Relaxed structures from a DFT study of the Si vacancy at the C core of the basal 30° Shockley partial in SiC (P63mc)

They can include metastable forms and reference structures, such as a clean host or a free molecule. Learned potentials proposed many of the starting structures, and made any amorphous part.

The defect in the dipole's cell (C448Si447), relaxed in r2SCAN:
895
Lattice="19.1785 -20.1684 -0.681 18.2296 20.1684 0.7312 0 0 12.3107" pbc="T T T"
Si 20.816 -2.199 0.129
C 15.391 -0.329 0.075
C 17.27 -17.957 0.197
Si 20.836 -17.332 0.205
C 20.896 -5.353 0.239
Si 19.104 -4.728 0.223
C 19.05 -2.833 0.151
C 24.431 -2.8 0.184
Si 15.487 -2.218 0.179
Si 26.208 -2.137 0.197
C 15.553 -15.435 0.287
C 20.888 -15.442 0.257
Si 19.114 -14.809 0.264
C 19.141 -12.913 0.293
C 24.5 -12.923 0.324
Si 15.585 -12.288 0.324
Si 20.925 -12.289 0.295
C 15.592 -10.404 0.322
C 20.932 -10.397 0.305
Si 17.369 -9.772 0.301
Si 22.714 -9.762 0.328
C 12.032 -7.893 0.347
C 17.361 -7.879 0.281
C 22.705 -7.86 0.319
Si 15.581 -7.26 0.292
Si 20.918 -7.244 0.283
C 15.56 -5.374 0.261
Si 13.779 -4.753 0.296
Si 24.472 -4.696 0.278
C 13.735 -2.858 0.253
Si 10.202 -2.298 0.277
C 13.806 -12.904 0.362
C 10.257 -10.392 0.422
C 26.288 -10.401 0.391
Si 12.036 -9.775 0.37
Si 10.251 -7.287 0.406
Si 26.284 -7.211 0.396
C 10.245 -5.414 0.404
C 26.28 -5.299 0.361
Si 28.071 -9.767 0.458
C 28.066 -7.854 0.482
Si 8.474 -4.789 0.488
Si 29.895 -4.698 0.547
C 8.467 -2.902 0.522
C 31.673 -5.35 0.6
C 29.94 -2.801 0.606
C 3.22 -2.846 0.669
Si 5 -2.226 0.651
Si 31.754 -2.191 0.693
C 5.076 -0.33 0.765
C 31.88 -0.297 0.84
Si 3.326 0.312 0.785
Si 35.421 0.321 0.842
Si 30.143 0.344 0.912
C 3.427 2.203 0.888
C 30.203 2.242 1.026
Si 7.046 2.782 0.986
Si 33.74 2.845 0.964
C 7.085 4.694 1.021
Si 5.301 5.342 0.98
C 8.863 2.33 1.116
Si 28.48 2.971 1.142
Si 10.696 5.3 1.142
Si 32.018 5.374 1.069
C 10.69 7.215 1.136
Si 7.111 7.862 1.051
C 28.491 4.826 1.162
Si 26.71 5.419 1.239
C 26.709 7.296 1.229
Si 12.472 7.855 1.214
Si 28.488 7.903 1.169
C 12.465 9.755 1.222
Si 24.926 10.396 1.223
C 24.928 12.277 1.216
C 24.998 2.252 1.315
C 12.496 4.685 1.267
C 23.182 4.752 1.321
Si 16.077 5.351 1.33
Si 21.404 5.372 1.342
C 16.052 7.247 1.288
C 21.384 7.264 1.309
Si 17.828 7.876 1.306
Si 23.154 7.895 1.283
C 17.818 9.765 1.294
C 23.149 9.774 1.263
Si 14.249 10.391 1.266
Si 19.596 10.398 1.292
C 14.253 12.292 1.285
C 19.603 12.292 1.299
Si 12.472 12.924 1.252
Si 17.827 12.915 1.309
Si 23.157 12.904 1.267
C 17.852 14.805 1.341
C 23.171 14.784 1.3
Si 16.081 15.438 1.342
Si 21.409 15.429 1.337
Si 25.073 0.352 1.436
C 14.337 2.192 1.421
C 19.706 2.216 1.426
Si 12.521 2.789 1.362
Si 17.918 2.837 1.425
Si 23.223 2.864 1.37
C 17.865 4.726 1.359
C 16.132 17.334 1.404
Si 17.922 17.964 1.421
C 23.342 -0.297 1.524
Si 19.805 0.32 1.53
C 18.003 19.859 1.501
C 18.057 -0.321 1.567
Si 14.436 0.301 1.58
C 19.93 -17.958 1.729
Si 18.166 -17.328 1.745
C 16.39 -2.845 1.718
C 21.729 -2.822 1.691
Si 18.147 -2.21 1.677
Si 23.5 -2.182 1.687
C 12.627 -0.344 1.658
C 18.215 -15.439 1.798
Si 16.446 -14.805 1.826
Si 21.788 -14.81 1.807
C 21.817 -12.912 1.834
Si 18.251 -12.289 1.836
C 18.26 -10.401 1.839
Si 20.038 -9.767 1.84
C 14.692 -7.879 1.84
C 20.03 -7.871 1.824
Si 18.246 -7.252 1.813
C 18.223 -5.364 1.774
C 23.581 -5.334 1.819
Si 16.439 -4.738 1.782
Si 21.781 -4.718 1.773
C 27.207 -2.721 1.817
Si 12.81 -2.227 1.777
C 16.471 -12.913 1.854
Si 12.924 -12.276 1.911
Si 23.605 -12.291 1.859
C 12.927 -10.398 1.901
C 23.609 -10.394 1.874
Si 14.701 -9.77 1.863
Si 25.393 -9.758 1.92
C 25.387 -7.846 1.924
Si 12.91 -7.263 1.873
Si 23.597 -7.23 1.863
C 12.887 -5.373 1.851
Si 11.105 -4.745 1.92
Si 27.191 -4.654 1.906
C 11.043 -2.807 1.904
Si 9.364 -9.776 1.968
C 9.361 -7.899 1.951
Si 7.587 -7.278 2.014
Si 28.965 -7.222 2.039
C 7.594 -5.402 2.036
C 28.975 -5.317 2.054
Si 5.836 -4.749 2.101
Si 7.655 -2.228 2.1
Si 29.052 -2.159 2.146
Si 32.581 -4.722 2.163
C 5.872 -2.854 2.163
C 32.632 -2.825 2.231
Si 2.347 -2.209 2.22
Si 34.432 -2.201 2.27
C 2.418 -0.313 2.302
Si 0.665 0.319 2.323
Si 5.971 0.312 2.317
Si 27.635 0.549 2.348
C 7.682 -0.367 2.381
C 34.521 -0.306 2.37
Si 32.763 0.329 2.405
C 29.274 -0.293 2.457
C 6.101 2.192 2.479
C 32.846 2.219 2.498
Si 4.331 2.832 2.45
C 4.387 4.722 2.502
Si 31.093 2.861 2.567
C 31.126 4.749 2.614
Si 8.001 5.321 2.581
C 8.007 7.23 2.598
C 27.62 2.368 2.705
Si 9.8 2.78 2.693
C 9.802 4.689 2.67
Si 29.37 5.417 2.693
C 29.377 7.295 2.7
Si 9.794 7.854 2.666
C 9.788 9.759 2.688
Si 25.852 2.917 2.824
C 25.827 4.79 2.796
Si 13.396 5.332 2.808
Si 24.054 5.396 2.843
C 13.375 7.234 2.768
C 24.043 7.281 2.819
Si 15.154 7.867 2.815
Si 20.493 7.884 2.846
Si 25.818 7.902 2.774
C 15.144 9.76 2.811
C 20.485 9.769 2.829
C 25.815 9.775 2.754
Si 11.57 10.395 2.752
Si 16.926 10.395 2.831
Si 22.261 10.4 2.808
C 11.57 12.302 2.777
C 16.932 12.291 2.844
C 22.266 12.288 2.809
Si 15.153 12.916 2.833
Si 20.494 12.914 2.839
C 11.613 2.151 2.91
C 22.356 2.229 2.928
Si 15.239 2.825 2.949
C 15.191 4.715 2.87
C 20.527 4.735 2.893
Si 18.746 5.361 2.89
C 18.721 7.255 2.851
C 15.178 14.808 2.865
C 20.515 14.8 2.871
Si 18.748 15.436 2.89
C 18.794 17.33 2.95
C 26.054 -0.247 2.989
Si 22.445 0.335 3.044
C 17.037 2.206 2.972
Si 20.577 2.847 2.95
C 15.393 -0.332 3.113
C 20.699 -0.312 3.088
Si 17.144 0.311 3.078
C 19.049 -2.834 3.23
Si 15.484 -2.221 3.24
Si 20.813 -2.199 3.208
C 17.27 -17.956 3.274
Si 20.83 -17.329 3.283
C 20.885 -15.439 3.335
Si 19.111 -14.807 3.342
C 15.559 -5.374 3.335
C 20.895 -5.353 3.318
Si 19.103 -4.729 3.302
C 13.732 -2.862 3.305
C 24.448 -2.787 3.26
Si 26.236 -2.118 3.281
Si 11.78 0.264 3.279
C 15.553 -15.434 3.364
C 13.807 -12.904 3.439
C 19.14 -12.912 3.371
C 24.499 -12.919 3.401
Si 15.585 -12.288 3.4
Si 20.924 -12.288 3.374
C 15.592 -10.403 3.396
C 20.931 -10.397 3.383
Si 12.036 -9.774 3.445
Si 17.368 -9.771 3.378
Si 22.713 -9.762 3.406
C 12.031 -7.891 3.423
C 17.36 -7.878 3.357
C 22.705 -7.861 3.398
Si 15.581 -7.26 3.369
Si 20.917 -7.244 3.362
C 26.282 -5.298 3.437
Si 13.778 -4.754 3.367
Si 24.478 -4.689 3.356
C 10.256 -10.391 3.499
C 26.288 -10.4 3.47
Si 28.071 -9.765 3.536
Si 10.251 -7.284 3.472
Si 26.285 -7.21 3.473
C 10.245 -5.41 3.472
C 28.067 -7.853 3.559
Si 8.473 -4.784 3.57
Si 29.893 -4.699 3.629
C 8.469 -2.908 3.627
Si 10.22 -2.302 3.569
C 31.672 -5.349 3.679
C 3.216 -2.845 3.742
C 29.936 -2.803 3.696
Si 4.993 -2.217 3.723
Si 31.749 -2.187 3.778
C 5.047 -0.322 3.827
C 31.861 -0.293 3.936
Si 3.307 0.317 3.855
Si 8.6 0.3 3.864
Si 35.423 0.321 3.921
Si 30.103 0.352 4.007
C 3.418 2.207 3.966
Si 33.74 2.846 4.042
C 10.215 -0.496 4.15
C 8.818 2.164 4.134
C 30.205 2.24 4.11
Si 7.032 2.814 4.051
C 7.081 4.704 4.095
Si 5.297 5.349 4.057
Si 32.019 5.374 4.146
Si 7.111 7.865 4.13
Si 28.475 2.927 4.229
C 28.486 4.802 4.244
Si 10.708 5.321 4.227
C 10.695 7.228 4.219
Si 28.487 7.905 4.247
C 12.507 4.697 4.342
Si 26.712 5.414 4.317
C 26.71 7.293 4.306
Si 12.476 7.86 4.293
C 12.467 9.759 4.3
C 23.149 9.775 4.341
Si 14.25 10.393 4.344
Si 24.926 10.398 4.3
C 24.928 12.28 4.292
Si 12.472 12.924 4.33
Si 23.157 12.909 4.341
C 24.998 2.261 4.389
Si 12.545 2.804 4.434
Si 23.224 2.865 4.445
C 17.864 4.725 4.437
C 23.182 4.753 4.398
Si 16.077 5.349 4.408
Si 21.404 5.372 4.419
C 16.052 7.246 4.365
C 21.384 7.264 4.386
Si 17.828 7.876 4.384
Si 23.154 7.895 4.36
C 17.818 9.765 4.372
Si 19.596 10.398 4.37
C 14.254 12.293 4.363
C 19.603 12.292 4.377
Si 17.827 12.915 4.388
C 17.852 14.805 4.42
C 23.172 14.793 4.37
Si 16.081 15.438 4.42
Si 21.408 15.431 4.413
Si 25.112 0.369 4.497
C 14.362 2.195 4.495
C 19.704 2.215 4.504
Si 17.916 2.835 4.503
C 16.133 17.334 4.481
Si 17.922 17.964 4.5
C 18.039 -0.32 4.644
C 23.362 -0.289 4.585
Si 14.536 0.299 4.649
Si 19.796 0.32 4.608
C 18.003 19.859 4.582
C 12.846 -0.363 4.725
C 19.931 -17.959 4.809
Si 18.166 -17.329 4.824
Si 21.783 -4.716 4.849
C 16.38 -2.842 4.793
C 21.733 -2.82 4.765
Si 18.141 -2.209 4.753
Si 23.505 -2.174 4.759
C 18.215 -15.439 4.876
Si 16.446 -14.805 4.904
Si 21.788 -14.809 4.884
C 16.47 -12.912 4.932
C 21.817 -12.912 4.912
Si 18.251 -12.289 4.914
Si 23.606 -12.292 4.938
C 18.259 -10.401 4.917
Si 14.707 -9.777 4.94
Si 20.038 -9.767 4.918
C 14.705 -7.894 4.917
C 20.028 -7.871 4.902
Si 18.245 -7.252 4.89
Si 23.597 -7.229 4.939
C 12.926 -5.418 4.928
C 18.221 -5.364 4.851
C 23.582 -5.334 4.894
Si 16.434 -4.737 4.859
C 27.198 -2.731 4.898
Si 12.871 -2.259 4.857
Si 12.924 -12.275 4.988
C 12.929 -10.397 4.978
C 23.61 -10.395 4.953
Si 9.365 -9.772 5.045
Si 25.394 -9.758 4.999
C 9.364 -7.892 5.027
C 25.388 -7.846 5.002
Si 12.929 -7.286 4.95
Si 11.152 -4.836 4.996
Si 27.188 -4.657 4.984
C 11.164 -3.005 4.986
Si 7.587 -7.278 5.091
Si 28.965 -7.224 5.117
C 7.589 -5.404 5.112
C 28.973 -5.321 5.133
Si 5.828 -4.754 5.178
Si 32.583 -4.723 5.24
C 5.843 -2.866 5.241
Si 7.602 -2.245 5.186
Si 29.022 -2.148 5.225
C 32.637 -2.828 5.307
Si 2.351 -2.208 5.299
Si 34.434 -2.201 5.347
C 7.614 -0.351 5.31
C 2.427 -0.313 5.388
C 34.529 -0.306 5.446
Si 0.669 0.319 5.405
Si 5.924 0.306 5.386
C 29.162 -0.263 5.517
Si 32.775 0.331 5.475
C 6.099 2.192 5.548
Si 4.331 2.834 5.526
C 32.849 2.221 5.576
Si 31.097 2.863 5.642
C 4.387 4.723 5.579
Si 9.805 2.752 5.719
C 9.802 4.663 5.727
C 31.127 4.751 5.691
Si 8.005 5.316 5.655
C 8.009 7.227 5.675
Si 9.794 7.856 5.746
C 27.591 2.372 5.778
Si 29.372 5.42 5.762
C 13.376 7.234 5.848
C 29.378 7.296 5.774
C 9.787 9.76 5.767
C 25.816 9.777 5.83
Si 11.57 10.396 5.83
C 10.249 -0.514 5.891
Si 25.837 2.928 5.899
C 25.822 4.797 5.876
Si 13.398 5.332 5.889
Si 24.051 5.399 5.921
C 18.721 7.255 5.929
C 24.042 7.283 5.896
Si 15.155 7.868 5.894
Si 20.494 7.884 5.923
Si 25.818 7.902 5.851
C 15.144 9.76 5.888
C 20.486 9.77 5.907
Si 16.926 10.395 5.909
Si 22.262 10.402 5.884
C 11.57 12.302 5.855
C 16.932 12.291 5.922
C 22.267 12.291 5.885
Si 15.153 12.916 5.912
Si 20.495 12.915 5.916
C 15.179 14.808 5.943
C 20.517 14.802 5.948
C 25.947 -0.285 6.046
C 11.644 2.158 5.96
C 22.36 2.229 6.005
Si 15.241 2.825 6.03
Si 20.579 2.846 6.027
C 15.192 4.715 5.952
C 20.528 4.735 5.97
Si 18.746 5.36 5.967
Si 18.749 15.436 5.968
C 18.796 17.331 6.028
Si 22.456 0.335 6.111
Si 27.59 0.553 6.142
C 17.039 2.207 6.055
C 15.401 -0.33 6.225
C 20.706 -0.311 6.16
Si 11.876 0.266 6.181
Si 17.148 0.312 6.176
C 19.05 -2.833 6.305
C 24.431 -2.8 6.339
Si 15.493 -2.22 6.331
Si 20.816 -2.199 6.283
C 17.27 -17.957 6.354
Si 20.836 -17.332 6.362
C 15.553 -15.435 6.443
C 20.888 -15.442 6.413
Si 19.114 -14.809 6.42
C 19.141 -12.913 6.448
C 17.362 -7.88 6.436
Si 15.583 -7.262 6.447
Si 20.918 -7.244 6.439
C 15.563 -5.377 6.415
C 20.896 -5.353 6.395
Si 13.783 -4.759 6.449
Si 19.104 -4.729 6.378
Si 24.472 -4.696 6.434
C 13.745 -2.866 6.404
Si 26.208 -2.137 6.352
C 13.806 -12.905 6.517
C 24.502 -12.927 6.478
Si 15.585 -12.289 6.479
Si 20.926 -12.29 6.452
C 15.593 -10.405 6.477
C 20.932 -10.398 6.461
C 26.288 -10.402 6.548
Si 12.037 -9.777 6.524
Si 17.369 -9.772 6.456
Si 22.714 -9.762 6.484
C 12.034 -7.895 6.501
C 22.705 -7.861 6.475
C 26.28 -5.299 6.516
Si 10.251 -2.324 6.463
C 10.257 -10.393 6.575
Si 28.07 -9.766 6.615
C 28.066 -7.854 6.638
Si 10.253 -7.291 6.559
Si 26.284 -7.21 6.552
C 10.249 -5.421 6.555
Si 8.479 -4.789 6.636
Si 29.895 -4.698 6.702
C 8.488 -2.911 6.673
C 31.673 -5.35 6.756
C 3.22 -2.845 6.824
C 29.94 -2.801 6.761
Si 4.999 -2.222 6.808
Si 31.754 -2.192 6.849
Si 8.675 0.249 6.752
C 5.074 -0.328 6.921
Si 3.326 0.312 6.947
C 31.88 -0.297 6.996
Si 35.421 0.321 7.001
C 3.427 2.203 7.045
Si 30.143 0.344 7.067
Si 7.055 2.787 7.116
Si 33.74 2.845 7.121
Si 5.305 5.338 7.133
C 8.855 2.115 7.171
C 30.203 2.242 7.182
C 7.093 4.685 7.168
Si 32.018 5.374 7.225
Si 7.112 7.861 7.208
Si 28.48 2.97 7.297
C 28.491 4.826 7.317
Si 10.701 5.3 7.298
C 10.691 7.215 7.295
Si 28.488 7.902 7.324
C 12.501 4.688 7.422
Si 26.71 5.419 7.394
C 16.053 7.247 7.444
C 26.708 7.296 7.384
Si 12.473 7.856 7.371
Si 23.154 7.895 7.438
C 12.465 9.756 7.378
C 17.818 9.765 7.449
C 23.149 9.774 7.418
Si 14.249 10.391 7.421
Si 19.597 10.398 7.448
Si 24.926 10.396 7.377
C 14.253 12.292 7.441
C 24.927 12.277 7.368
Si 12.472 12.924 7.408
Si 23.158 12.907 7.42
C 24.998 2.252 7.47
Si 12.532 2.79 7.509
Si 23.223 2.864 7.526
C 17.866 4.726 7.515
C 23.182 4.752 7.476
Si 16.079 5.351 7.486
Si 21.404 5.372 7.497
C 21.384 7.263 7.464
Si 17.828 7.876 7.462
C 19.603 12.292 7.454
Si 17.827 12.915 7.465
C 17.852 14.805 7.497
C 23.173 14.79 7.451
Si 16.081 15.438 7.498
Si 21.41 15.43 7.492
Si 25.072 0.352 7.591
C 14.347 2.19 7.575
C 19.707 2.216 7.581
Si 17.92 2.837 7.58
C 16.132 17.334 7.56
Si 17.922 17.964 7.578
C 18.06 -0.321 7.722
C 23.341 -0.297 7.679
Si 14.465 0.298 7.736
Si 19.807 0.32 7.686
C 18.003 19.859 7.663
C 21.728 -2.822 7.846
Si 18.15 -2.21 7.832
Si 23.5 -2.182 7.842
C 12.687 -0.357 7.811
C 19.935 -17.96 7.887
Si 18.169 -17.33 7.901
C 18.225 -5.365 7.929
Si 16.441 -4.74 7.937
Si 21.781 -4.718 7.928
C 16.393 -2.846 7.873
Si 12.836 -2.242 7.934
C 18.217 -15.44 7.954
Si 16.447 -14.806 7.981
Si 21.795 -14.817 7.961
C 16.472 -12.914 8.01
C 21.82 -12.917 7.989
Si 18.252 -12.291 7.992
Si 23.608 -12.295 8.015
C 18.26 -10.402 7.995
C 23.61 -10.397 8.03
Si 14.703 -9.774 8.018
Si 20.039 -9.768 7.996
C 14.697 -7.884 7.995
C 20.03 -7.872 7.979
Si 12.916 -7.272 8.028
Si 18.247 -7.253 7.968
Si 23.597 -7.23 8.019
C 12.9 -5.387 8.006
C 23.581 -5.334 7.975
C 27.206 -2.721 7.972
Si 12.924 -12.277 8.066
C 12.928 -10.4 8.056
Si 9.364 -9.779 8.123
Si 25.393 -9.76 8.076
C 9.362 -7.904 8.105
C 25.387 -7.848 8.08
Si 11.12 -4.775 8.072
Si 27.191 -4.654 8.061
C 11.081 -2.859 8.059
Si 7.588 -7.284 8.166
Si 28.965 -7.223 8.194
C 7.596 -5.412 8.184
C 28.975 -5.317 8.21
Si 5.839 -4.756 8.255
Si 32.581 -4.722 8.319
C 5.878 -2.862 8.316
Si 7.668 -2.267 8.257
Si 29.052 -2.159 8.301
C 7.832 -0.374 8.337
C 32.632 -2.825 8.387
Si 2.35 -2.209 8.377
Si 34.432 -2.201 8.426
Si 6.039 0.281 8.448
C 2.43 -0.315 8.466
C 34.52 -0.306 8.527
Si 0.673 0.318 8.484
Si 27.635 0.549 8.503
C 29.274 -0.293 8.612
Si 32.762 0.329 8.561
C 6.135 2.17 8.623
Si 4.352 2.817 8.601
C 32.845 2.219 8.654
Si 31.093 2.861 8.723
C 4.398 4.71 8.656
Si 8.004 5.305 8.733
Si 9.79 2.721 8.797
C 9.794 4.641 8.801
C 31.126 4.749 8.77
Si 29.37 5.417 8.848
C 8.009 7.219 8.753
Si 9.793 7.849 8.822
C 9.787 9.755 8.844
C 27.62 2.368 8.86
C 13.375 7.232 8.925
C 29.377 7.294 8.855
Si 25.817 7.901 8.929
C 25.815 9.774 8.909
Si 11.569 10.393 8.908
C 11.569 12.301 8.932
C 11.62 2.135 9.046
Si 25.852 2.917 8.979
C 15.192 4.714 9.026
C 20.527 4.735 9.048
C 25.827 4.79 8.952
Si 13.396 5.33 8.963
Si 18.746 5.361 9.046
Si 24.054 5.396 8.999
C 18.721 7.255 9.007
C 24.043 7.28 8.974
Si 15.154 7.867 8.971
Si 20.493 7.883 9.001
C 15.144 9.759 8.966
C 20.485 9.769 8.984
Si 16.925 10.394 8.986
Si 22.262 10.4 8.962
C 16.932 12.291 8.999
C 22.267 12.287 8.961
Si 15.152 12.916 8.989
Si 20.495 12.914 8.993
C 15.178 14.808 9.021
C 20.516 14.8 9.025
Si 18.749 15.436 9.045
C 26.053 -0.248 9.145
C 17.039 2.206 9.129
C 22.356 2.229 9.084
Si 15.242 2.825 9.104
Si 20.577 2.847 9.106
C 18.796 17.33 9.106
C 20.699 -0.311 9.244
Si 17.153 0.311 9.237
Si 22.445 0.335 9.2
C 15.408 -0.334 9.274
C 17.271 -17.957 9.43
Si 20.844 -17.336 9.438
C 19.049 -2.834 9.387
C 24.447 -2.787 9.415
Si 15.492 -2.223 9.399
Si 20.813 -2.199 9.364
Si 26.236 -2.118 9.436
Si 11.828 0.25 9.387
C 15.554 -15.435 9.52
C 20.892 -15.445 9.49
Si 19.116 -14.811 9.497
C 19.142 -12.915 9.526
Si 20.927 -12.291 9.529
C 20.932 -10.399 9.538
Si 17.369 -9.773 9.533
C 17.362 -7.88 9.512
Si 15.583 -7.263 9.524
Si 20.917 -7.244 9.517
C 15.563 -5.377 9.491
C 20.895 -5.353 9.474
Si 13.783 -4.761 9.524
Si 19.103 -4.729 9.458
Si 24.478 -4.69 9.511
C 13.744 -2.869 9.465
C 13.807 -12.905 9.595
C 24.502 -12.928 9.556
Si 15.586 -12.289 9.555
C 15.593 -10.405 9.552
C 26.288 -10.404 9.625
Si 12.038 -9.779 9.601
Si 22.714 -9.764 9.561
C 12.036 -7.899 9.579
C 22.705 -7.862 9.553
Si 10.255 -7.297 9.628
Si 26.285 -7.211 9.628
C 10.254 -5.43 9.627
C 26.282 -5.299 9.592
C 10.257 -10.392 9.655
Si 28.07 -9.768 9.692
C 28.066 -7.855 9.715
Si 8.481 -4.815 9.719
Si 10.241 -2.359 9.681
C 31.672 -5.35 9.834
Si 29.893 -4.699 9.785
C 8.487 -2.954 9.768
C 3.223 -2.846 9.895
C 29.936 -2.803 9.851
Si 5.006 -2.229 9.878
Si 31.748 -2.187 9.933
C 5.113 -0.333 9.976
Si 8.638 0.239 9.98
Si 3.347 0.309 10.011
C 31.86 -0.293 10.092
Si 35.424 0.321 10.076
C 3.44 2.198 10.122
C 10.272 -0.549 10.179
Si 30.102 0.352 10.162
Si 7.053 2.787 10.204
Si 33.741 2.845 10.197
C 7.089 4.684 10.25
Si 5.306 5.337 10.212
C 8.83 2.11 10.269
C 30.205 2.24 10.266
Si 32.019 5.373 10.302
Si 7.112 7.858 10.286
Si 28.474 2.927 10.384
C 28.486 4.802 10.399
Si 10.697 5.288 10.373
C 10.689 7.207 10.37
Si 12.472 7.851 10.448
Si 28.487 7.904 10.402
C 24.929 12.277 10.447
C 24.998 2.261 10.544
C 12.502 4.686 10.494
Si 26.712 5.414 10.472
C 16.052 7.245 10.521
C 21.384 7.264 10.542
C 26.709 7.293 10.462
Si 17.828 7.876 10.54
Si 23.154 7.895 10.515
C 12.464 9.753 10.456
C 17.818 9.765 10.527
C 23.149 9.774 10.495
Si 14.248 10.39 10.499
Si 19.596 10.398 10.525
Si 24.926 10.396 10.455
C 14.253 12.291 10.518
C 19.603 12.291 10.532
Si 12.472 12.923 10.486
Si 17.828 12.915 10.543
Si 23.158 12.903 10.495
C 23.172 14.784 10.522
C 14.358 2.193 10.649
Si 12.538 2.794 10.579
Si 23.224 2.865 10.601
C 17.864 4.725 10.593
C 23.182 4.753 10.553
Si 16.076 5.349 10.564
Si 21.404 5.372 10.574
C 17.853 14.804 10.575
Si 16.082 15.438 10.575
Si 21.411 15.429 10.567
C 16.134 17.333 10.637
C 23.362 -0.289 10.74
Si 25.112 0.369 10.652
C 19.704 2.215 10.661
Si 17.915 2.835 10.659
Si 17.923 17.963 10.655
C 18.004 19.858 10.738
C 18.041 -0.32 10.805
Si 14.542 0.3 10.805
Si 19.797 0.32 10.766
C 21.733 -2.82 10.921
Si 18.142 -2.209 10.912
Si 23.505 -2.174 10.915
C 12.852 -0.362 10.872
C 19.936 -17.961 10.962
Si 18.169 -17.331 10.978
C 18.217 -15.441 11.031
Si 21.794 -14.815 11.04
Si 18.245 -7.252 11.046
C 18.221 -5.364 11.008
C 23.582 -5.334 11.049
Si 16.435 -4.737 11.016
Si 21.783 -4.716 11.005
C 16.381 -2.842 10.954
Si 12.87 -2.261 11.01
Si 16.447 -14.806 11.059
C 16.471 -12.913 11.088
C 21.819 -12.916 11.067
Si 12.925 -12.276 11.144
Si 18.252 -12.29 11.069
Si 23.607 -12.294 11.092
C 12.929 -10.398 11.135
C 18.259 -10.402 11.072
C 23.61 -10.396 11.107
Si 14.708 -9.778 11.096
Si 20.038 -9.768 11.073
C 14.706 -7.895 11.073
C 20.029 -7.872 11.057
Si 12.931 -7.289 11.106
Si 23.597 -7.23 11.094
C 12.929 -5.422 11.085
Si 27.188 -4.657 11.139
C 11.165 -3.018 11.136
C 27.197 -2.731 11.053
Si 9.366 -9.774 11.202
Si 25.394 -9.759 11.153
C 9.365 -7.895 11.185
C 25.388 -7.847 11.157
Si 7.588 -7.284 11.249
Si 11.154 -4.846 11.155
Si 28.965 -7.225 11.272
C 7.589 -5.412 11.269
C 28.973 -5.321 11.288
Si 5.822 -4.772 11.334
Si 7.602 -2.31 11.314
C 7.609 -0.478 11.301
Si 32.583 -4.723 11.395
C 5.835 -2.895 11.396
Si 29.022 -2.148 11.38
C 32.637 -2.828 11.462
Si 2.356 -2.211 11.453
Si 34.434 -2.201 11.502
C 2.441 -0.315 11.535
C 34.528 -0.306 11.6
Si 0.677 0.317 11.556
Si 5.987 0.296 11.579
Si 32.774 0.33 11.629
C 29.162 -0.263 11.673
C 6.13 2.176 11.715
C 32.849 2.22 11.731
Si 4.349 2.822 11.685
C 4.395 4.714 11.735
C 10.318 -0.596 11.752
Si 31.097 2.863 11.797
C 31.127 4.751 11.846
Si 8.004 5.303 11.814
C 8.009 7.219 11.831
C 27.591 2.372 11.934
Si 9.794 2.689 11.879
C 9.794 4.637 11.884
Si 29.372 5.42 11.917
C 29.378 7.295 11.93
Si 9.792 7.849 11.898
C 9.787 9.755 11.921
C 25.822 4.797 12.031
Si 13.392 5.326 12.044
C 13.374 7.229 12.002
Si 15.153 7.865 12.049
Si 25.818 7.902 12.006
C 15.143 9.759 12.044
C 25.816 9.776 11.986
Si 11.569 10.393 11.985
Si 22.262 10.4 12.04
C 11.569 12.301 12.01
C 22.268 12.289 12.04
C 11.634 2.156 12.114
Si 25.837 2.928 12.054
C 15.189 4.714 12.107
C 20.528 4.735 12.125
Si 18.746 5.361 12.123
Si 24.051 5.399 12.076
C 18.721 7.255 12.084
C 24.042 7.283 12.052
Si 20.494 7.884 12.079
C 20.486 9.769 12.062
Si 16.925 10.394 12.064
C 16.932 12.29 12.077
Si 15.153 12.915 12.067
Si 20.496 12.914 12.071
C 15.179 14.807 12.098
C 20.518 14.801 12.103
Si 18.751 15.436 12.123
C 25.947 -0.285 12.201
C 17.034 2.207 12.211
C 22.36 2.229 12.161
Si 15.235 2.824 12.185
Si 20.579 2.847 12.183
C 18.799 17.331 12.183
C 20.707 -0.311 12.317
Si 11.844 0.284 12.312
Si 17.143 0.312 12.335
Si 22.457 0.335 12.267
Si 27.59 0.553 12.297
